Relaxed structures from a DFT study of C on N's site next to a vacancy of N in AlN (P63mc)

They can include metastable forms, forms that only their symmetry keeps from distorting, and reference structures, such as a clean host or a free molecule. Many lattices were held, and may come from another functional. Learned potentials proposed many of the starting structures, and made any amorphous part.

A supercell with the defect (80 Al, 1 C and 78 N atoms, charge -1, net moment 1 μB), relaxed in HSE06:
159
Lattice="-12.4285 0 0 6.2142 -5.3817 9.9579 -1.5536 13.4542 0" pbc="T T T"
Al -12.426 1.794 -0.001
Al -3.108 1.797 0.002
Al -4.665 4.477 0.005
Al -1.549 4.476 0.006
Al -12.453 7.177 0.01
Al -9.322 7.18 0.007
Al -6.19 7.179 0.011
Al -10.901 9.865 0.002
Al -7.742 9.867 0.003
Al -6.223 12.57 0
Al -3.108 12.556 0.006
Al -4.553 9.922 0.054
Al -1.663 9.918 0.052
C -3.106 7.223 1.839
N -10.865 -0.884 1.896
N -7.767 -0.902 1.892
N -4.669 -0.875 1.901
N -1.554 -0.877 1.91
N -9.317 1.796 1.894
N -6.221 1.796 1.895
N -3.109 1.805 1.904
N 0.005 1.797 1.899
N -10.869 4.484 1.898
N -7.772 4.486 1.897
N -4.679 4.468 1.902
N -1.535 4.468 1.903
N -9.321 7.174 1.906
N -6.246 7.174 1.905
N 0.033 7.172 1.905
N -10.874 9.864 1.899
N -7.768 9.868 1.901
N -4.69 9.921 1.949
N -1.524 9.918 1.946
Al -10.873 0.902 2.478
Al -7.765 0.892 2.475
Al -4.665 0.913 2.488
Al -1.555 0.913 2.49
Al -9.319 3.59 2.482
Al -6.221 3.59 2.491
Al -3.108 3.609 2.49
Al 0.007 3.59 2.493
Al -10.869 6.277 2.495
Al -7.772 6.277 2.495
Al -4.655 6.296 2.474
Al -1.559 6.296 2.475
Al -9.321 8.969 2.484
Al -6.208 8.968 2.492
Al -3.108 9.005 2.49
Al -0.006 8.966 2.49
Al -10.876 11.656 2.481
Al -7.764 11.66 2.485
Al -4.668 11.693 2.508
Al -1.548 11.689 2.503
N -9.321 -1.798 4.38
N -6.21 -1.796 4.385
N -3.111 -1.773 4.407
N -0.001 -1.778 4.401
N -7.759 0.887 4.37
N -4.662 0.905 4.389
N -1.555 0.908 4.391
N 1.547 0.893 4.373
N -9.321 3.581 4.38
N -6.225 3.588 4.394
N -3.108 3.595 4.398
N 0.01 3.589 4.396
N -7.774 6.271 4.4
N -4.676 6.268 4.404
N -1.538 6.269 4.404
N 1.561 6.271 4.4
N -9.321 8.969 4.388
N -6.217 8.967 4.399
N -3.109 8.999 4.419
N 0.003 8.967 4.397
Al -9.319 1.779 4.941
Al -3.108 7.181 4.934
Al -7.767 -0.905 4.966
Al -4.666 -0.887 4.983
Al -1.553 -0.885 4.986
Al 1.557 -0.898 4.972
Al -6.217 1.797 4.974
Al -3.109 1.802 4.981
Al 0.002 1.798 4.976
Al -7.779 4.478 4.991
Al -4.668 4.486 4.986
Al -1.546 4.486 4.987
Al 1.565 4.478 4.991
Al -9.321 7.175 4.983
Al -6.215 7.171 4.98
Al 0.002 7.17 4.98
Al -7.767 9.864 4.978
Al -4.663 9.876 4.978
Al -1.552 9.873 4.977
Al 1.553 9.862 4.977
N 3.109 1.736 6.814
N -6.214 -3.591 6.879
N -3.112 -3.582 6.884
N 0.004 -3.589 6.882
N 3.11 -3.592 6.878
N -7.764 -0.918 6.859
N -4.665 -0.891 6.883
N -1.553 -0.891 6.885
N 1.554 -0.915 6.864
N -6.215 1.796 6.87
N -3.108 1.795 6.881
N 0.001 1.797 6.872
N -7.793 4.47 6.9
N -4.674 4.472 6.895
N -1.542 4.473 6.896
N 1.58 4.47 6.901
N -9.321 7.176 6.88
N -6.219 7.171 6.881
N -3.108 7.169 6.865
N 0.005 7.171 6.881
Al -7.761 0.876 7.44
Al 1.548 0.879 7.442
Al -6.214 -1.798 7.468
Al -3.108 -1.789 7.468
Al 0 -1.797 7.466
Al 3.108 -1.798 7.465
Al -4.665 0.904 7.472
Al -1.55 0.905 7.473
Al 3.107 3.499 7.502
Al -6.239 3.583 7.491
Al -3.108 3.588 7.476
Al 0.024 3.584 7.492
Al -7.774 6.275 7.474
Al -4.661 6.276 7.459
Al -1.553 6.277 7.46
Al 1.559 6.276 7.474
Al -6.215 8.966 7.466
Al -3.108 8.964 7.451
Al 0.001 8.967 7.467
Al 3.108 8.967 7.473
N 1.523 0.858 9.318
N 4.691 0.855 9.317
N -4.655 -4.476 9.367
N -1.556 -4.488 9.36
N 1.549 -4.474 9.368
N 4.661 -4.479 9.373
N -6.208 -1.8 9.365
N -3.106 -1.783 9.368
N -0.008 -1.796 9.364
N 3.107 -1.796 9.365
N -4.664 0.911 9.37
N -1.55 0.913 9.37
N -6.286 3.602 9.393
N -3.107 3.594 9.377
N 0.072 3.604 9.394
N -7.755 6.318 9.361
N -4.662 6.276 9.364
N -1.553 6.279 9.365
N 1.538 6.32 9.361
Al -3.103 -3.58 9.949
Al 3.108 1.743 9.882
Al -3.108 7.169 9.949
Al -0.006 -3.585 9.951
Al -4.664 -0.888 9.956
Al -1.55 -0.885 9.955
Al -6.205 7.184 9.954
